Relaxed surfaces of Ta7Sb (F4132)

Miller indices refer to the conventional cell with roughly a = 10.5 Å. A slab's termination, or an adsorbate's site, needn't be the most stable one. Unless it was free, the lattice is the bulk crystal's, which may come from another functional.

A (111) slab (8 Sb and 56 Ta atoms), relaxed in r2SCAN:
64
Lattice="7.4676 0 0 0 12.9343 0 0 0 27.0946" pbc="T T F"
Ta 0.559 2.758 7.69
Ta 5.898 4.608 7.686
Ta 1.104 5.528 7.692
Sb 3.797 6.601 8.15
Sb 7.397 12.892 8.194
Ta 2.762 3.659 9.031
Ta 5.571 2.315 9.084
Ta 6.709 6.962 9.099
Ta 2.975 0.489 9.151
Ta 1.698 8.795 9.159
Ta 6.358 10.064 9.166
Ta 3.709 10.77 9.754
Ta 0.033 4.303 9.921
Ta 0.97 1.606 10.443
Ta 1.896 6.476 10.441
Ta 0.893 11.277 10.438
Ta 5.519 0.014 10.489
Ta 4.694 4.851 10.469
Ta 4.68 8.128 10.484
Ta 3.72 2.161 11.278
Ta 7.46 8.616 11.313
Ta 6.504 2.628 12.005
Ta 1.933 4.32 12.03
Ta 6.529 5.968 12.023
Ta 2.781 9.196 11.979
Ta 5.596 10.77 11.985
Ta 2.797 12.382 11.96
Sb 3.739 6.502 12.788
Sb 7.465 12.908 12.785
Ta 4.649 0.57 13.53
Ta 1.888 2.133 13.538
Ta 4.662 3.771 13.53
Ta 0.929 7.007 13.565
Ta 5.622 8.645 13.556
Ta 0.915 10.209 13.565
Sb 0.005 4.276 14.306
Sb 3.731 10.805 14.31
Ta 1.863 0.009 15.11
Ta 6.515 1.583 15.115
Ta 2.795 4.811 15.072
Ta 5.667 6.459 15.064
Ta 2.77 8.151 15.09
Ta 6.531 11.331 15.134
Ta 3.726 2.163 15.781
Ta 7.454 8.617 15.816
Ta 0.946 2.65 16.611
Ta 0.96 5.928 16.625
Ta 1.786 10.765 16.606
Ta 5.63 4.303 16.654
Ta 4.704 9.173 16.651
Ta 4.627 12.436 16.657
Ta 3.767 6.475 17.173
Ta 7.443 0.009 17.341
Ta 2.625 0.715 17.928
Ta 5.432 1.984 17.936
Ta 6.708 10.29 17.944
Ta 2.975 3.816 17.996
Ta 1.837 8.463 18.011
Ta 6.496 7.12 18.064
Sb 0.063 4.178 18.945
Sb 3.663 10.821 18.9
Ta 4.838 5.25 19.403
Ta 2.164 6.171 19.409
Ta 4.293 8.021 19.404

A (111) slab (4 Sb and 28 Ta atoms), relaxed in r2SCAN with the first 12 atoms held:
32
Lattice="7.4676 0 0 -3.7338 6.4672 0 0 0 26.3324" pbc="T T F"
Ta 3.734 2.156 11.261
Ta -0.95 2.704 11.996
Ta 1.867 4.292 11.996
Ta -0.917 5.938 11.996
Sb 0 0 12.785
Ta 4.651 0.568 13.547
Ta 1.9 2.156 13.547
Ta 4.651 3.744 13.547
Sb 0 4.311 14.309
Ta 1.867 0.019 15.099
Ta 6.517 1.607 15.099
Ta 2.817 4.841 15.099
Ta 0.563 2.794 7.628
Ta -1.596 4.582 7.628
Ta 1.033 5.558 7.628
Sb 0 0 8.122
Ta 2.931 0.515 9.018
Ta 5.556 2.281 9.018
Ta 2.714 3.671 9.018
Ta 0 4.311 9.866
Ta 0.921 1.62 10.447
Ta -2.791 4.86 10.447
Ta 1.87 6.454 10.447
Ta 3.734 2.156 15.757
Ta 1.005 2.682 16.587
Ta -1.913 4.256 16.587
Ta 0.909 5.996 16.587
Ta 0 0 17.323
Ta 2.661 0.699 17.904
Ta 5.532 1.955 17.904
Ta 3.009 3.814 17.904
Sb 0 4.311 18.788

A (311) slab (8 Sb and 56 Ta atoms), relaxed in r2SCAN with the first 21 atoms held:
64
Lattice="7.4676 0 0 -3.7338 12.3837 0 0 0 27.6083" pbc="T T F"
Sb 0 0 11.828
Ta -0.917 7.031 12.198
Ta -1.833 10.132 12.226
Ta 2.817 0.849 12.255
Sb 3.734 7.881 12.624
Ta 0.95 2.558 13.008
Ta 1.867 5.599 13.008
Ta 0.917 8.75 13.008
Ta 3.734 3.377 13.42
Ta 5.567 1.126 13.818
Ta -0.95 4.217 13.79
Ta 2.784 10.419 13.847
Ta 0 11.258 14.216
Ta 4.651 5.885 14.629
Ta -1.867 9.037 14.629
Ta -2.784 12.077 14.629
Sb 0 6.755 15.012
Ta 2.817 1.402 15.382
Ta 1.9 4.503 15.411
Ta 2.817 7.604 15.439
Sb 0 2.252 15.809
Ta -2.12 12.117 7.46
Ta -1.27 9.308 7.736
Ta 3.571 10.203 7.807
Ta 1.733 8.134 8.339
Ta 0.746 10.902 8.401
Ta 1.126 4.61 8.587
Sb 3.84 5.655 8.553
Ta 5.945 3.583 9.014
Ta 6.517 0.147 9.119
Ta -0.782 6.449 9.174
Sb 3.71 1.188 9.322
Ta 4.646 8.192 9.772
Ta -1.932 11.249 9.831
Ta 0.828 2.005 9.852
Ta -0.032 8.999 10.276
Ta 1.89 6.732 10.578
Ta 2.763 9.855 10.604
Ta 2.79 3.639 10.677
Ta 0.015 4.512 11.105
Ta 5.606 2.287 11.37
Ta 4.701 5.311 11.429
Ta 0.893 11.538 11.422
Ta 4.645 3.09 16.201
Ta 0.963 9.328 16.199
Ta 1.848 12.363 16.264
Ta 3.742 10.126 16.535
Ta -0.938 4.774 17.015
Ta -1.85 7.902 17.049
Ta -0.939 11.003 16.957
Ta 3.71 5.621 17.321
Ta 0.814 0.229 17.703
Ta 0.924 6.483 17.826
Ta 1.811 3.4 17.979
Sb 3.666 1.099 18.307
Ta 6.467 2.049 18.476
Ta 2.955 8.186 18.468
Ta 2.196 11.077 18.608
Ta -2.612 10.041 19.043
Sb 0.099 8.989 19.082
Ta 4.616 3.779 19.187
Ta 5.455 6.495 19.286
Ta -0.111 4.394 19.717
Ta 2.534 5.521 19.804

A (100) slab (4 Sb and 28 Ta atoms), relaxed in r2SCAN:
32
Lattice="7.4676 0 0 0 7.4676 0 0 0 25.4608" pbc="T T F"
Ta 2.053 5.73 7.613
Sb 7.419 3.672 8.599
Ta 3.763 0.027 8.714
Ta 1.049 0.823 8.896
Ta 2.757 2.903 8.947
Ta 4.579 4.779 8.908
Ta 6.626 6.491 9.002
Ta 5.56 1.752 9.909
Ta 1.873 5.598 10.139
Ta 2.787 0.918 11.365
Ta 0.941 2.81 11.392
Ta 6.561 4.686 11.415
Ta 4.672 6.541 11.378
Ta 0 0.005 11.472
Sb 3.773 3.71 11.479
Ta 5.643 1.831 12.667
Ta 1.825 5.565 12.794
Ta 0.907 0.952 14.046
Ta 0 3.738 13.989
Sb 3.695 7.444 13.982
Ta 2.795 2.807 14.082
Ta 4.68 4.652 14.096
Ta 6.527 6.544 14.069
Ta 5.595 1.864 15.322
Ta 1.908 5.486 15.551
Ta 0.841 2.757 16.459
Ta 4.71 6.636 16.514
Ta 2.888 1.045 16.553
Ta 6.419 4.556 16.565
Ta 3.705 3.761 16.747
Sb 0.049 7.406 16.861
Ta 5.414 1.996 17.848

A (110) slab (6 Sb and 42 Ta atoms), relaxed in r2SCAN with the first 20 atoms held:
48
Lattice="7.4676 0 0 0 10.5608 0 0 0 26.068" pbc="T T F"
Ta 0.917 2.664 11.184
Ta 2.784 5.304 11.15
Ta 0.95 7.897 11.15
Ta 2.817 10.537 11.184
Ta 5.601 1.32 12.134
Ta 5.634 3.96 12.101
Ta 5.601 6.601 12.067
Ta 5.567 9.241 12.101
Ta 0.917 5.257 13.017
Ta 2.817 7.944 13.017
Ta 0.95 0.024 13.051
Ta 2.784 2.617 13.051
Ta 3.734 0 13.967
Ta 0 2.64 13.967
Sb 3.734 5.28 13.967
Sb 0 7.921 13.967
Ta 6.517 0.024 14.884
Ta 4.684 2.617 14.884
Ta 6.551 5.257 14.918
Ta 4.651 7.944 14.918
Ta 6.902 5.348 7.656
Ta 4.3 7.853 7.656
Ta 1.867 6.601 8.54
Ta 1.772 3.972 8.573
Ta 1.962 9.229 8.573
Ta 1.867 1.32 8.654
Ta 6.608 2.917 9.154
Ta 4.71 5.405 9.215
Ta 6.492 7.796 9.215
Ta 4.593 10.284 9.154
Sb 7.351 0.004 10.185
Sb 3.85 2.636 10.185
Ta 7.466 5.303 10.321
Ta 3.735 7.898 10.321
Ta 1.867 1.32 15.715
Ta 1.867 6.601 15.767
Ta 1.799 3.968 15.852
Ta 1.935 9.233 15.852
Ta 6.721 2.76 16.697
Ta 4.564 5.236 16.715
Ta 6.637 7.965 16.715
Ta 4.48 10.441 16.697
Sb 7.426 0.05 17.689
Sb 3.775 2.59 17.689
Ta 7.361 5.461 17.652
Ta 3.841 7.74 17.652
Ta 2.475 5.344 18.362
Ta 1.259 7.857 18.362

A (211) slab (10 Sb and 70 Ta atoms), relaxed in r2SCAN with the first 32 atoms held:
80
Lattice="7.4676 0 0 0 18.2919 0 0 0 26.7178" pbc="T T F"
Ta 4.684 2.314 11.742
Ta 2.817 6.859 11.723
Ta 4.651 11.405 11.761
Ta 2.784 16.005 11.781
Ta 1.833 0.762 12.291
Ta 0 3.049 12.291
Ta 5.601 5.308 12.271
Sb 0 7.622 12.291
Ta 1.9 9.908 12.291
Sb 0 12.195 12.291
Ta 5.601 14.508 12.31
Ta 0 16.768 12.291
Ta 2.784 3.811 12.801
Ta 4.651 8.411 12.82
Ta 4.684 17.502 12.839
Ta 2.817 12.957 12.859
Ta 6.551 0.762 13.878
Ta 0.917 5.308 13.917
Ta 6.517 9.908 13.936
Ta 0.95 14.508 13.898
Sb 3.734 1.524 14.446
Ta 5.634 3.811 14.446
Sb 3.734 6.097 14.446
Ta 3.734 10.67 14.446
Ta 5.567 12.957 14.446
Ta 3.734 15.243 14.446
Ta 1.867 17.502 14.427
Ta 1.867 8.411 14.466
Ta 0.917 2.314 14.976
Ta 6.551 6.859 15.014
Ta 0.95 11.405 14.995
Ta 6.517 16.005 14.956
Ta 4.826 5.052 7.777
Ta 2.528 9.696 7.795
Sb 0.047 6.19 7.863
Ta 2.141 4.155 8.071
Ta 5.461 8.635 8.128
Ta 7.36 10.781 8.075
Ta 2.952 6.847 8.647
Ta 4.288 2.439 8.663
Ta 4.618 11.287 8.697
Ta 0.917 8.396 9.577
Ta 6.469 3.71 9.664
Ta 6.467 12.868 9.701
Ta 1.07 17.322 9.869
Ta 1.821 11.463 9.958
Sb 3.681 13.782 10.045
Ta 1.821 2.396 10.139
Ta 5.623 6.842 10.081
Sb 3.807 18.262 10.106
Ta 3.711 9.145 10.214
Ta 5.891 16.117 10.158
Ta 3.737 4.606 10.265
Ta 0.946 5.3 10.635
Ta 6.669 0.749 10.707
Ta 6.53 9.921 10.669
Ta 0.822 14.493 10.796
Ta 2.964 12.974 15.97
Ta 4.576 17.527 16.025
Ta 2.77 3.838 16.089
Ta 4.627 8.448 16.052
Ta 7.44 4.562 16.533
Ta 7.45 9.14 16.548
Ta 5.425 11.236 16.507
Ta 5.552 2.293 16.6
Ta 1.814 6.812 16.599
Ta 2.162 15.838 16.577
Sb 0.088 13.657 16.658
Sb 7.464 18.213 16.688
Ta 2.634 9.973 16.936
Ta 4.854 14.724 16.856
Ta 2.801 0.907 17.112
Ta 4.716 5.322 17.153
Ta 6.709 6.879 17.983
Ta 0.764 2.388 18.08
Ta 1.817 5.095 18.606
Sb 3.705 7.6 18.688
Ta 5.378 1.021 18.778
Ta 3.604 2.996 18.768
Ta 6.223 3.839 18.994
